Relaxed surfaces of CdMgGe2As4 (I-4)

Miller indices refer to the conventional cell with roughly a = 6.0 Å, c = 11.1 Å. A slab's termination, or an adsorbate's site, needn't be the most stable one. Unless it was free, the lattice is the bulk crystal's, which may come from another functional.

A (110) slab (12 As, 3 Cd, 6 Ge and 3 Mg atoms), relaxed in r2SCAN+rVV10 with the first 8 atoms held:
24
Lattice="6.981 0 0 -1.9099 6.7147 0 0 0 25.1243" pbc="T T F"
As 3.603 2.426 11.397
Ge 3.491 0 11.524
Mg -0.955 3.357 11.524
As -0.722 5.943 11.65
As 2.752 5.989 13.528
Ge 0 0 13.627
Cd 2.536 3.357 13.627
As 0.064 2.429 13.727
As -0.999 5.874 6.834
As 3.584 2.817 7.293
Mg 3.162 0.196 7.659
Ge 5.773 3.771 7.772
As 0.193 2.542 9.292
Cd -1.844 6.572 9.303
Ge 2.506 3.344 9.403
As 2.612 5.778 9.542
As -0.82 5.776 15.576
Ge 6.014 3.351 15.745
Mg 1.634 6.601 15.846
As 3.719 2.514 15.878
Cd 6.607 0.203 17.429
Ge 2.296 3.734 17.354
As 0.099 2.81 17.865
As 2.454 5.848 18.267

A (102) slab (24 As, 6 Cd, 12 Ge and 6 Mg atoms), relaxed in r2SCAN+rVV10 with the first 16 atoms held:
48
Lattice="5.9499 0 0 0 16.3016 0 0 0 24.7651" pbc="T T F"
As 4.622 1.77 11.323
As 4.303 9.893 11.349
As 4.443 14.127 11.257
Ge 0 3.807 11.351
Mg 0 7.883 11.351
Cd 0 11.958 11.351
Ge 0 16.034 11.351
As 4.482 5.742 11.475
As 1.468 3.804 13.29
Cd 2.975 1.636 13.384
Ge 2.975 5.711 13.384
As 1.647 7.749 13.357
Ge 2.975 9.787 13.384
Mg 2.975 13.862 13.384
As 1.328 15.872 13.383
As 1.507 11.721 13.509
As 4.335 2.234 6.874
As 4.574 6.094 7.015
As 3.983 14.222 7.023
As 4.279 9.951 7.263
Mg 5.53 12.259 7.66
Cd 5.476 16.258 7.688
Ge 5.506 4 7.756
Ge 5.615 8.069 7.867
Mg 3.063 1.863 9.181
Ge 3.051 14.132 9.216
As 1.363 3.889 9.335
Cd 3.031 5.933 9.254
As 1.553 8.109 9.267
Ge 2.963 10.127 9.317
As 1.622 12.13 9.266
As 1.526 16.06 9.422
As 4.334 5.592 15.387
As 4.45 9.788 15.363
As 4.605 13.689 15.401
Ge 5.944 15.694 15.423
As 4.596 1.44 15.489
Mg 0.062 3.616 15.509
Cd 0.091 7.67 15.517
Ge 0.072 11.678 15.526
Ge 2.653 1.466 16.803
Ge 2.536 5.548 16.976
Mg 2.485 9.544 17.102
Cd 2.573 13.531 17.062
As 1.33 15.885 17.463
As 1.621 3.438 17.672
As 1.003 11.562 17.72
As 1.348 7.291 17.888

A (103) slab (32 As, 8 Cd, 16 Ge and 8 Mg atoms), relaxed in r2SCAN+rVV10 with the first 22 atoms held:
64
Lattice="10.9333 0 0 3.2379 11.4509 0 0 0 26.9821" pbc="T T F"
As 4.175 0.531 11.515
As 5.794 6.257 11.515
Cd 7.296 4.12 11.916
Cd 8.915 9.846 11.916
As 9.771 4.986 12.242
As 11.39 10.712 12.242
Ge 11.144 3.032 12.703
Ge 12.763 8.758 12.703
As 2.501 3.764 13.07
As 4.12 9.49 13.07
Ge 4.058 1.944 13.491
Ge 5.677 7.67 13.491
As 6.261 2.847 13.987
As 7.88 8.573 13.987
Mg 7.906 0.856 14.279
Mg 9.525 6.582 14.279
As 10.252 1.905 14.665
As 11.871 7.63 14.665
Cd 2.439 5.494 15.066
Cd 4.058 11.219 15.066
As 3.295 0.634 15.393
As 4.914 6.359 15.393
Ge 6.91 9.922 7.214
As 4.949 0.409 7.569
As 5.861 5.451 7.854
As 10.592 5.308 8.058
As 12.327 10.926 8.098
Mg 9.907 10.001 8.323
Mg 8.157 4.309 8.355
As 4.099 3.97 8.777
Cd 2.692 8.904 9.031
As 5.326 9.298 9.032
Cd 11.479 3.213 9.113
Ge 6.536 7.236 9.469
Ge 5.066 1.833 9.573
As 8.849 8.117 9.868
As 7.41 2.382 9.958
Ge 8.881 0.483 10.248
Ge 10.455 6.315 10.254
As 12.714 7.166 10.823
As 11.118 1.379 10.874
Mg 3.482 5.156 11.018
Mg 5.144 10.867 11.068
Ge 7.932 10.114 15.82
Ge 6.195 4.401 15.868
As 8.498 5.185 16.274
As 10.226 10.889 16.304
Ge 9.957 3.294 16.642
Ge 11.807 9.024 16.664
As 1.325 3.99 16.979
As 3.159 9.772 17.159
Mg 3.12 2.201 17.46
Mg 4.876 7.753 17.574
Cd 9.045 7.165 17.925
As 7.141 9.053 17.892
As 5.201 3.649 17.974
Cd 6.852 1.313 18.212
Ge 1.97 5.805 18.305
Ge 0.08 0.27 18.462
As 9.411 2.08 18.723
As 11.468 7.733 18.758
As 4.226 5.642 19.133
Ge 7.438 11.198 19.061
As 2.129 0.867 19.561

A (121) slab (16 As, 4 Cd, 8 Ge and 4 Mg atoms), relaxed in r2SCAN+rVV10 with the first 13 atoms held:
32
Lattice="6.981 0 0 0.6256 10.9154 0 0 0 24.2734" pbc="T T F"
As 5.913 1.719 10.371
Mg 3.491 0.811 10.613
As 5.007 5.538 10.811
Cd 2.536 4.72 11.26
As 3.884 9.292 11.493
Ge 1.581 8.628 11.907
As 2.319 2.33 12.366
Ge 6.981 1.622 12.554
As 1.468 6.438 12.959
Mg 6.026 5.53 13.201
As 7.543 10.257 13.399
Cd 5.071 9.439 13.848
As 5.793 3.096 14.081
As 4.683 4.493 7.279
As 4.425 6.987 7.478
As 2.866 0.841 7.96
Ge 2.757 3.153 8.049
Mg 2 7.054 8.385
As 1.203 4.681 8.88
Cd 0.589 0.205 9.043
Ge 5.947 3.947 9.349
As 7.41 8.621 9.708
Ge 5.046 7.711 9.821
Ge 3.484 2.319 14.585
As 4.947 6.998 14.973
Ge 2.571 6.441 15.176
Mg 2.075 9.97 15.554
As 3.685 0.262 15.782
Cd 0.569 3.394 15.852
As 2.924 4.167 16.202
As 1.385 7.798 16.823
Ge 5.959 8.139 16.873

A (110) slab (20 As, 5 Cd, 10 Ge and 5 Mg atoms), relaxed in r2SCAN+rVV10 with the first 16 atoms held:
40
Lattice="6.981 0 0 -1.9099 6.7147 0 0 0 33.5387" pbc="T T F"
As 2.752 5.989 13.528
Ge 0 0 13.627
Cd 2.536 3.357 13.627
As 0.064 2.429 13.727
As -0.842 5.784 15.604
Mg 3.491 0 15.731
Ge -0.955 3.357 15.731
As 3.723 2.585 15.858
As 0.217 2.631 17.735
Cd 0 0 17.835
Ge 2.536 3.357 17.835
As 2.599 5.787 17.934
As 3.603 2.426 19.812
Ge 3.491 0 19.938
Mg -0.955 3.357 19.938
As -0.722 5.943 20.065
As -1.002 5.896 6.825
As 3.572 2.844 7.279
Mg 3.154 0.224 7.66
Ge 5.762 3.794 7.761
As 0.184 2.561 9.278
Cd -1.865 6.594 9.286
Ge 2.495 3.368 9.39
As 2.596 5.803 9.544
As 3.581 2.454 11.387
Ge 3.492 0.026 11.54
Mg 6.025 3.341 11.522
As -0.724 5.953 11.624
Ge -0.003 0.019 22.021
Cd 2.509 3.359 22.027
As 2.742 6.006 21.977
As 0.038 2.448 22.145
As -0.839 5.797 23.984
Ge 5.994 3.373 24.163
As 3.697 2.535 24.289
Mg 1.607 6.624 24.285
Cd 6.59 0.225 25.837
Ge 2.278 3.755 25.773
As 0.08 2.831 26.283
As 2.444 5.864 26.694
